Relaxed surfaces of Ti (P63/mmc)

Miller indices refer to the conventional cell with roughly a = 3.0 Å, c = 4.7 Å. A slab's termination, or an adsorbate's site, needn't be the most stable one. Unless it was free, the lattice is the bulk crystal's, which may come from another functional.

A (10-11) slab with O added as an adsorbate (OTi24), relaxed in RPBE with the first 12 atoms held:
25
Lattice="4.45 5.353 0 -4.45 5.353 0 0 0 21.8375" pbc="T T F"
Ti 0 2.227 6.202
Ti -1.483 7.58 6.202
Ti 1.483 7.58 6.202
Ti -1.483 4.648 6.584
Ti 1.483 4.648 6.584
Ti 0 10.001 6.584
Ti -2.967 6.423 8.329
Ti 0 6.423 8.329
Ti 2.967 6.423 8.329
Ti 0 3.525 8.703
Ti -1.483 8.878 8.703
Ti 1.483 8.878 8.703
Ti 1.489 5.119 10.65
Ti -1.483 5.15 10.605
Ti -0.005 10.472 10.65
Ti -1.484 2.247 10.997
Ti 1.502 2.258 11.009
Ti -0.02 7.61 11.009
Ti -2.917 4.001 12.685
Ti -0.049 4.001 12.685
Ti 2.967 3.999 12.844
Ti -1.485 6.409 13.136
Ti 0.002 1.11 13.187
Ti 1.48 6.462 13.186
O 2.968 5.61 14.048

A (10-11) slab with O added as an adsorbate (OTi24), relaxed in RPBE with the first 12 atoms held:
25
Lattice="4.45 5.353 0 -4.45 5.353 0 0 0 21.8375" pbc="T T F"
Ti 0 2.227 6.202
Ti -1.483 7.58 6.202
Ti 1.483 7.58 6.202
Ti -1.483 4.648 6.584
Ti 1.483 4.648 6.584
Ti 0 10.001 6.584
Ti -2.967 6.423 8.329
Ti 0 6.423 8.329
Ti 2.967 6.423 8.329
Ti 0 3.525 8.703
Ti -1.483 8.878 8.703
Ti 1.483 8.878 8.703
Ti -1.484 5.164 10.624
Ti 1.489 5.152 10.627
Ti -0.006 10.505 10.629
Ti 1.481 2.246 11.001
Ti -1.481 2.261 10.999
Ti 0.006 7.599 11.002
Ti -2.916 3.982 12.775
Ti -0.049 3.983 12.774
Ti 2.966 4.018 12.761
Ti 0.01 1.088 13.131
Ti -1.482 6.424 13.128
Ti 1.479 6.439 13.131
O -1.482 2.532 13.304

A (10-11) slab with CO added as an adsorbate (COTi24), relaxed in RPBE with the first 12 atoms held:
26
Lattice="4.45 5.353 0 -4.45 5.353 0 0 0 21.8375" pbc="T T F"
Ti 0 2.227 6.202
Ti -1.483 7.58 6.202
Ti 1.483 7.58 6.202
Ti -1.483 4.648 6.584
Ti 1.483 4.648 6.584
Ti 0 10.001 6.584
Ti -2.967 6.423 8.329
Ti 0 6.423 8.329
Ti 2.967 6.423 8.329
Ti 0 3.525 8.703
Ti -1.483 8.878 8.703
Ti 1.483 8.878 8.703
Ti -1.495 5.166 10.627
Ti 1.495 5.166 10.627
Ti 0 10.493 10.595
Ti -1.466 2.247 10.975
Ti 1.467 2.247 10.975
Ti 0 7.58 11.104
Ti 0 3.968 12.654
Ti -2.985 4.026 12.753
Ti 2.985 4.026 12.753
Ti 0 1.086 13.083
Ti -1.534 6.512 13.249
Ti 1.534 6.513 13.249
C 0 8.011 13.444
O 0 6.885 14.433

A (10-11) slab with H added as an adsorbate (HTi24), relaxed in RPBE with the first 12 atoms held:
25
Lattice="4.45 5.353 0 -4.45 5.353 0 0 0 21.8375" pbc="T T F"
Ti 0 2.227 6.202
Ti -1.483 7.58 6.202
Ti 1.483 7.58 6.202
Ti -1.483 4.648 6.584
Ti 1.483 4.648 6.584
Ti 0 10.001 6.584
Ti -2.967 6.423 8.329
Ti 0 6.423 8.329
Ti 2.967 6.423 8.329
Ti 0 3.525 8.703
Ti -1.483 8.878 8.703
Ti 1.483 8.878 8.703
Ti -1.483 5.147 10.631
Ti 1.475 5.14 10.637
Ti 0.009 10.493 10.637
Ti -1.483 2.24 11.013
Ti 1.488 2.247 11.003
Ti -0.005 7.6 11.003
Ti -2.952 4.017 12.738
Ti -0.014 4.017 12.738
Ti 2.967 4.044 12.767
Ti -0.016 1.095 13.147
Ti 1.499 6.448 13.147
Ti -1.483 6.462 13.122
H 2.967 5.547 14.14

A (10-11) slab with H added as an adsorbate (HTi24), relaxed in RPBE with the first 12 atoms held:
25
Lattice="4.45 5.353 0 -4.45 5.353 0 0 0 21.8375" pbc="T T F"
Ti 0 2.227 6.202
Ti -1.483 7.58 6.202
Ti 1.483 7.58 6.202
Ti -1.483 4.648 6.584
Ti 1.483 4.648 6.584
Ti 0 10.001 6.584
Ti -2.967 6.423 8.329
Ti 0 6.423 8.329
Ti 2.967 6.423 8.329
Ti 0 3.525 8.703
Ti -1.483 8.878 8.703
Ti 1.483 8.878 8.703
Ti -1.483 5.148 10.622
Ti 1.481 5.137 10.632
Ti 0.003 10.49 10.632
Ti 1.487 2.244 11.02
Ti -1.483 2.27 10.996
Ti -0.004 7.597 11.02
Ti 2.967 4.011 12.768
Ti -2.916 4.054 12.805
Ti -0.051 4.054 12.805
Ti -0.018 1.101 13.108
Ti 1.501 6.454 13.108
Ti -1.483 6.408 13.173
H -1.483 4.635 14.059

A (10-11) slab with S added as an adsorbate (STi24), relaxed in RPBE with the first 12 atoms held:
25
Lattice="4.45 5.353 0 -4.45 5.353 0 0 0 21.8375" pbc="T T F"
Ti 0 2.227 6.202
Ti -1.483 7.58 6.202
Ti 1.483 7.58 6.202
Ti -1.483 4.648 6.584
Ti 1.483 4.648 6.584
Ti 0 10.001 6.584
Ti -2.967 6.423 8.329
Ti 0 6.423 8.329
Ti 2.967 6.423 8.329
Ti 0 3.525 8.703
Ti -1.483 8.878 8.703
Ti 1.483 8.878 8.703
Ti -1.483 5.136 10.641
Ti 1.478 5.147 10.646
Ti 0.004 10.5 10.646
Ti -1.483 2.242 10.912
Ti 1.488 2.255 11.02
Ti -0.006 7.608 11.02
Ti 2.967 3.995 12.756
Ti -2.971 4.015 12.857
Ti 0.003 4.015 12.857
Ti -1.483 6.428 13.103
Ti -0.008 1.101 13.183
Ti 1.491 6.453 13.182
S -1.484 2.691 14.41

A (10-11) slab with S added as an adsorbate (STi24), relaxed in RPBE with the first 12 atoms held:
25
Lattice="4.45 5.353 0 -4.45 5.353 0 0 0 21.8375" pbc="T T F"
Ti 0 2.227 6.202
Ti -1.483 7.58 6.202
Ti 1.483 7.58 6.202
Ti -1.483 4.648 6.584
Ti 1.483 4.648 6.584
Ti 0 10.001 6.584
Ti -2.967 6.423 8.329
Ti 0 6.423 8.329
Ti 2.967 6.423 8.329
Ti 0 3.525 8.703
Ti -1.483 8.878 8.703
Ti 1.483 8.878 8.703
Ti -1.482 5.119 10.646
Ti 1.484 5.12 10.643
Ti 0.002 10.477 10.619
Ti -1.486 2.253 10.992
Ti 1.477 2.253 10.989
Ti -0.005 7.575 11.036
Ti -2.999 4.001 12.714
Ti 2.998 4.003 12.712
Ti 0.003 3.938 12.774
Ti -0.008 1.063 13.115
Ti -1.562 6.463 13.189
Ti 1.543 6.46 13.192
S -0.015 5.486 14.714
